Relaxed surfaces of CuLiTe2Cs2 (P-4m2)

Miller indices refer to the conventional cell with roughly a = 4.8 Å, c = 8.1 Å. A slab's termination, or an adsorbate's site, needn't be the most stable one. Unless it was free, the lattice is the bulk crystal's, which may come from another functional.

A (001) slab (4 Cs, 2 Cu, 2 Li and 4 Te atoms), relaxed in r2SCAN+rVV10:
12
Lattice="4.7359 0 0 0 4.7359 0 0 0 30.1193" pbc="T T F"
Cs 0 2.368 7.924
Te 2.368 0 9.433
Cu 0 0 10.841
Li 2.368 2.368 10.846
Te 0 2.368 12.257
Cs 2.368 0 13.771
Cs 0 2.368 16.349
Te 2.368 0 17.862
Cu 0 0 19.278
Li 2.368 2.368 19.273
Te 0 2.368 20.686
Cs 2.368 0 22.196

A (111) slab (10 Cs, 5 Cu, 5 Li and 10 Te atoms), relaxed in r2SCAN+rVV10 with the first 10 atoms held:
30
Lattice="6.6976 0 0 3.3488 8.7713 0 0 0 30.8" pbc="T T F"
Cs 5.023 2.972 12.777
Te 1.674 4.297 13.325
Te 5.023 6.853 14.38
Cs 8.372 8.178 14.928
Li 3.349 4.936 15.4
Cu 6.698 4.936 15.4
Cs 1.674 1.693 15.872
Te 5.023 3.019 16.42
Te 8.372 5.574 17.475
Cs 5.023 6.899 18.023
Cs 5.177 1.917 8.014
Te 1.891 0.566 8.163
Cs 8.348 4.357 9.299
Li 3.679 7.564 9.301
Cu 6.363 7.592 9.663
Te 4.985 5.434 10.182
Te 8.433 8.109 11.123
Cs 1.669 0.827 11.895
Li 6.697 6.204 12.238
Cu 3.332 6.178 12.26
Cu 3.332 3.694 18.54
Li 6.697 3.667 18.562
Cs 5.018 0.273 18.905
Te 1.736 1.762 19.677
Te 4.985 4.437 20.618
Cu 6.363 2.279 21.137
Li 3.679 2.307 21.499
Cs 8.348 5.514 21.502
Te 5.24 0.534 22.637
Cs 5.177 7.955 22.786

A (112) slab (10 Cs, 5 Cu, 5 Li and 10 Te atoms), relaxed in r2SCAN+rVV10:
30
Lattice="6.6976 0 0 0 10.5156 0 0 0 27.7125" pbc="T T F"
Cs 4.891 5.538 7.854
Te 1.726 10.359 7.97
Cs 5.034 1.131 8.444
Li 0.213 8.397 8.804
Te 1.551 6.11 9.084
Cu 2.869 8.379 9.087
Cs 1.766 2.749 10.554
Te 4.908 8.548 10.635
Li 3.356 6.246 11.184
Cu 0.327 5.77 11.361
Te 5.06 4.068 11.577
Cs 1.541 9.516 11.825
Cs 5.09 0.853 13.435
Te 1.784 6.209 13.483
Li 0.024 4.117 13.856
Cu 3.504 4.117 13.856
Te 1.784 2.024 14.23
Cs 5.09 7.381 14.278
Cs 1.541 9.233 15.887
Te 5.06 4.166 16.136
Cu 0.327 2.464 16.352
Li 3.356 1.988 16.528
Te 4.908 10.201 17.077
Cs 1.766 5.485 17.159
Te 1.551 2.124 18.628
Cu 2.869 10.371 18.625
Li 0.213 10.352 18.909
Cs 5.034 7.102 19.269
Te 1.726 8.391 19.743
Cs 4.891 2.696 19.859

A (113) slab (10 Cs, 5 Cu, 5 Li and 10 Te atoms), relaxed in r2SCAN+rVV10 with the first 8 atoms held:
30
Lattice="6.6976 0 0 3.3488 12.9094 0 0 0 27.0723" pbc="T T F"
Cs 5.023 9.716 12.396
Cs 5.023 5.556 12.573
Te 8.372 10.617 13.512
Cu 3.349 12.788 13.536
Li 6.698 12.788 13.536
Te 5.023 2.05 13.561
Cs 8.372 7.11 14.499
Cs 1.674 2.95 14.676
Cs 1.609 2.11 7.988
Te 4.962 2.746 9.213
Te 5.242 7.153 9.166
Li 3.674 5.04 9.339
Cu 6.35 4.898 9.709
Cs 8.526 8.19 10.025
Cs 8.348 12.176 10.139
Te 1.732 4.648 11.24
Te 1.657 0.284 11.344
Cu 3.367 2.349 11.378
Li 6.675 2.433 11.373
Li 3.326 10.233 15.699
Cu 6.716 10.317 15.694
Te 5.005 12.383 15.728
Te 5.08 8.018 15.832
Cs 5 0.491 16.933
Cs 5.177 4.476 17.047
Cu 3.002 7.768 17.363
Li 7.023 7.626 17.734
Te 1.893 5.513 17.906
Te 8.311 9.92 17.859
Cs 4.957 10.557 19.085

A (001) slab (6 Cs, 3 Cu, 3 Li and 6 Te atoms), relaxed in r2SCAN+rVV10 with the first 6 atoms held:
18
Lattice="4.7359 0 0 0 4.7359 0 0 0 38.2261" pbc="T T F"
Cs 0 2.368 16.297
Te 2.368 0 17.731
Cu 0 0 19.113
Li 2.368 2.368 19.113
Te 0 2.368 20.495
Cs 2.368 0 21.929
Cs 0 2.368 7.841
Te 2.368 0 9.354
Cu 0 0 10.76
Li 2.368 2.368 10.765
Te 0 2.368 12.175
Cs 2.368 0 13.683
Cs 0 2.368 24.543
Te 2.368 0 26.051
Cu 0 0 27.466
Li 2.368 2.368 27.461
Te 0 2.368 28.872
Cs 2.368 0 30.385
